Relaxed structures from a DFT study of interstitial H in amorphous In-Ga-Zn oxide (In:Ga:Zn = 2:1:1)

They can include metastable forms and reference structures, such as a clean host or a free molecule. Learned potentials proposed many of the starting structures, and made any amorphous part.

A periodic cell (Ga18HIn36O99Zn18, charge -1), relaxed in r2SCAN:
172
Lattice="12.9428 0 0 0 12.9428 0 0 0 12.9428" pbc="T T T"
O 3.303 5.766 0.001
O 7.014 8.864 0.132
O 1.853 2.664 0.204
O 9.188 3.978 0.162
In 12.367 9.291 0.525
O 2.43 12.525 0.453
O 10.088 0.976 0.608
O 10.014 8.678 0.684
Zn 5.506 10.031 0.706
In 3.631 1.345 0.821
O 12.265 2.971 0.888
In 1.364 6.311 0.908
Zn 7.06 7.117 0.871
Zn 8.51 9.915 0.882
In 5.028 4.929 1.034
O 3.67 9.509 1.244
O 11.223 11.265 1.278
O 6.068 11.707 1.403
Zn 2.642 11.178 1.801
Ga 8.743 4.552 1.9
Zn 9.397 12.364 1.888
In 7.111 2.036 2.003
Ga 0.92 2.878 1.956
O 5.509 6.849 2.039
O 12.448 7.702 1.959
O 0.847 10.28 2.02
O 10.773 5.187 2.05
In 10.832 2.094 2.156
O 6.774 4.199 2.229
O 8.353 6.375 2.167
In 10.305 7.259 2.245
O 1.046 4.72 2.334
O 5.107 1.674 2.368
Ga 12.439 11.547 2.61
O 2.423 2.017 2.715
O 9.013 2.909 2.796
O 3.907 4.65 2.752
O 2.265 7.059 2.76
O 8.476 10.63 2.754
O 7.824 0.268 2.876
In 4.13 8.174 2.955
O 0.396 0.075 3.145
Ga 6.785 11.52 3.074
In 0.916 8.64 3.295
O 10.584 0.348 3.38
Zn 12.138 4.653 3.358
O 3.149 12.078 3.439
O 12.44 2.714 3.454
Ga 2.361 5.31 3.514
O 5.518 9.685 3.477
In 6.329 5.824 3.73
Ga 2.091 0.565 3.822
In 4.391 2.977 3.826
O 11.739 10.531 3.958
O 10.154 7.934 4.229
In 9.68 10.23 4.46
In 8.863 0.948 4.607
O 4.657 7.02 4.641
O 2.722 9.225 4.575
O 12.815 5.737 4.73
O 6.061 11.972 4.746
In 12.154 0.952 4.792
In 4.176 10.843 4.833
Zn 6.263 8.498 5
O 5.582 4.34 5.111
O 2.628 4.447 5.085
O 7.138 2.028 5.165
Zn 11.649 7.296 5.214
O 0.205 8.562 5.167
O 7.269 6.762 5.296
O 1.289 1.339 5.383
O 4.005 1.696 5.386
O 7.98 9.462 5.421
Zn 5.722 0.79 5.466
H 8.564 4.347 5.582
O 8.87 12.029 5.63
Zn 8.855 7.713 5.718
Ga 12.485 10.34 5.745
O 10.448 1.74 5.753
Ga 7.179 3.73 5.941
O 12.614 12.191 6.071
In 4.077 5.765 6.222
Ga 2.045 8.604 6.262
O 5.406 9.78 6.314
O 3.118 11.895 6.349
In 2.443 2.785 6.445
O 10.808 9.871 6.362
Ga 0.513 5.676 6.462
O 2.056 6.74 6.547
In 7.157 11 6.624
Zn 1.397 12.681 6.652
O 11.972 6.725 7.074
O 0.811 9.805 7.141
Zn 10.173 11.517 7.064
O 5.919 12.839 7.371
Ga 9.975 1.674 7.514
O 0.836 4.166 7.516
O 3.613 4.158 7.631
O 5.21 6.895 7.613
O 6.802 4.29 7.731
O 8.836 7.646 7.657
Ga 4.056 12.73 7.683
Ga 4.985 8.754 7.828
O 3.18 8.963 7.767
O 2.669 1.136 7.916
O 8.152 1.79 7.944
Zn 12.572 8.37 7.928
O 10.44 0.042 8.186
In 7.199 6.416 8.157
O 8.653 10.801 8.246
O 10.416 3.256 8.269
Zn 5.182 3.624 8.638
Zn 10.569 6.488 8.689
Ga 6.824 0.842 8.781
Zn 8.515 3.623 8.817
Zn 2.214 4.844 8.828
Ga 9.152 9.104 8.794
O 6.392 9.283 8.828
O 0.002 1.663 8.94
O 10.946 8.62 9.018
In 2.087 10.284 8.974
O 3.866 11.527 9.009
In 12.193 3.7 9.182
O 8.936 5.515 9.24
O 5.411 1.837 9.386
O 0.408 11.518 9.364
Ga 1.766 1.484 9.498
O 12.166 5.732 9.597
O 0.814 8.576 9.597
In 11.871 0.052 9.686
Zn 9.052 12.156 9.785
O 6.65 6.742 10.181
O 1.565 3.185 10.321
In 12.217 9.891 10.306
O 7.297 12.8 10.255
O 2.43 5.9 10.358
O 4.679 4.218 10.473
O 10.666 11.241 10.509
O 8.709 8.832 10.633
O 7.772 3.328 10.701
O 2.343 0.408 10.818
O 10.06 0.734 10.782
In 0.498 6.855 10.825
In 6.535 8.985 10.869
In 4.731 6.236 10.973
In 4.142 12.091 10.957
O 11.355 3.329 11.205
In 8.026 5.396 11.219
O 4.526 8.237 11.217
O 2.537 10.683 11.189
In 5.867 2.492 11.405
O 11.753 8.27 11.65
O 5.661 10.803 11.726
O 12.713 0.364 11.755
In 2.84 4.065 11.761
Ga 9.931 8.081 11.804
In 9.239 2.207 11.932
Ga 1.307 12.117 11.897
In 0.112 2.379 11.977
O 4.967 0.614 12.147
O 9.714 6.3 12.06
O 12.939 10.776 12.142
In 2.979 8.994 12.262
O 0.17 5.419 12.41
In 10.81 12.269 12.384
In 6.885 12.476 12.455
O 6.374 5.71 12.552
O 1.258 8.02 12.65
In 11.145 4.821 12.765
O 7.333 1.638 12.869
O 4.507 3.16 12.908
O 8.749 11.619 12.93

A periodic cell (Ga18HIn36O99Zn18, charge -1), relaxed in HSE06:
172
Lattice="12.9428 0 0 0 12.9428 0 0 0 12.9428" pbc="T T T"
O 8.76 11.669 0.015
O 1.901 2.677 0.22
O 9.227 3.986 0.163
O 7.012 8.895 0.157
O 2.459 12.527 0.446
In 12.364 9.28 0.511
O 10.152 1.023 0.631
O 9.996 8.696 0.66
Zn 5.511 10.06 0.721
In 3.676 1.327 0.817
O 12.341 3.009 0.935
In 1.442 6.234 0.877
Zn 7.039 7.149 0.913
Zn 8.522 9.954 0.896
In 5.084 4.881 0.97
O 3.673 9.536 1.209
O 11.231 11.287 1.271
O 6.095 11.74 1.402
Zn 2.635 11.171 1.79
Ga 8.786 4.594 1.893
Zn 9.448 12.421 1.9
In 7.13 2.099 1.989
Ga 0.995 2.947 2.006
O 10.829 5.215 2.038
O 5.453 6.857 2.036
O 12.375 7.781 1.984
O 0.846 10.275 2.03
O 8.416 6.404 2.072
In 10.875 2.159 2.177
O 6.816 4.23 2.199
In 10.308 7.283 2.246
O 5.14 1.672 2.372
O 1.201 4.767 2.429
O 2.224 7.141 2.621
Ga 12.446 11.528 2.602
O 2.451 1.969 2.712
O 3.999 4.534 2.668
O 9.046 2.96 2.791
O 8.486 10.699 2.779
O 7.869 0.366 2.884
In 4.061 8.178 2.928
Ga 6.854 11.697 3.047
O 0.369 0.069 3.135
Zn 12.233 4.694 3.344
In 0.878 8.627 3.288
O 10.594 0.42 3.401
O 5.391 9.668 3.444
O 3.122 12.052 3.444
O 12.488 2.735 3.472
Ga 2.659 5.46 3.562
In 6.083 5.718 3.693
Ga 2.05 0.524 3.794
In 4.29 2.894 3.841
O 11.73 10.545 3.961
O 10.091 7.93 4.245
O 4.078 6.592 4.409
In 9.702 10.236 4.469
In 8.915 0.989 4.636
O 2.72 9.191 4.598
O 6.062 11.979 4.706
In 12.173 0.972 4.796
O 12.667 5.734 4.818
Zn 6.372 8.724 4.799
In 4.153 10.845 4.83
O 2.658 4.307 5.029
O 7.033 6.942 4.99
O 5.549 4.286 5.144
O 7.212 2.04 5.233
O 0.186 8.562 5.159
Zn 11.587 7.324 5.261
O 1.312 1.313 5.367
O 8.029 9.517 5.44
Zn 5.78 0.802 5.479
O 4.053 1.667 5.457
H 8.476 4.52 5.565
Zn 8.699 7.651 5.644
O 8.872 12.063 5.639
Ga 12.496 10.348 5.743
O 10.493 1.736 5.805
Ga 7.163 3.753 5.95
O 12.637 12.192 6.048
In 3.994 5.686 6.283
Ga 2.022 8.562 6.265
O 5.439 9.804 6.278
O 3.127 11.879 6.349
In 2.438 2.757 6.446
O 10.831 9.889 6.37
Ga 0.427 5.664 6.505
O 1.994 6.697 6.587
In 7.172 11.038 6.618
Zn 1.411 12.677 6.648
O 11.925 6.746 7.129
O 0.812 9.784 7.139
Zn 10.156 11.513 7.08
O 5.93 12.826 7.38
O 0.804 4.146 7.526
O 5.231 6.892 7.473
Ga 9.996 1.664 7.559
O 8.711 7.638 7.585
O 3.58 4.117 7.674
O 6.803 4.296 7.748
O 3.189 8.948 7.747
Ga 4.059 12.723 7.672
Ga 4.998 8.742 7.758
O 2.657 1.116 7.918
Zn 12.518 8.408 7.935
O 8.178 1.784 7.98
O 10.449 0.025 8.223
In 7.157 6.409 8.223
O 8.629 10.78 8.245
O 10.426 3.245 8.317
Zn 5.18 3.616 8.652
Zn 10.597 6.463 8.744
Ga 6.843 0.832 8.785
Zn 8.525 3.632 8.839
Zn 2.156 4.812 8.85
Ga 9.083 9.056 8.765
O 6.357 9.21 8.843
O 0 1.643 8.968
O 10.88 8.598 9.029
In 2.083 10.259 8.966
O 3.845 11.532 9.004
In 12.197 3.667 9.23
O 8.927 5.54 9.25
O 5.441 1.832 9.39
O 0.396 11.487 9.363
Ga 1.763 1.46 9.506
O 12.206 5.696 9.621
O 0.789 8.575 9.6
In 11.886 0.035 9.715
Zn 9.076 12.145 9.797
O 6.6 6.705 10.198
O 1.582 3.154 10.332
In 12.207 9.883 10.32
O 7.324 12.796 10.254
O 2.434 5.885 10.36
O 4.7 4.216 10.486
O 8.665 8.798 10.62
O 10.683 11.245 10.551
O 7.796 3.341 10.727
O 2.352 0.383 10.815
O 10.082 0.742 10.813
In 0.514 6.849 10.832
In 6.505 8.977 10.887
In 4.148 12.072 10.949
In 4.694 6.229 11.005
In 8.031 5.405 11.233
O 2.55 10.67 11.176
O 11.407 3.314 11.25
O 4.522 8.221 11.277
In 5.907 2.465 11.39
O 11.743 8.278 11.647
In 2.886 4.002 11.737
O 5.676 10.812 11.719
O 12.736 0.356 11.774
Ga 9.916 8.086 11.796
Ga 1.325 12.104 11.903
In 9.267 2.216 11.957
In 0.139 2.362 12.043
O 9.743 6.293 12.007
O 4.989 0.593 12.124
O 0.035 10.749 12.149
In 2.956 8.997 12.266
O 0.174 5.433 12.424
In 10.814 12.3 12.401
In 6.899 12.48 12.442
O 6.401 5.74 12.56
O 1.273 7.972 12.645
In 11.164 4.842 12.771
O 7.356 1.639 12.872
O 4.556 3.112 12.878
O 3.352 5.701 12.903
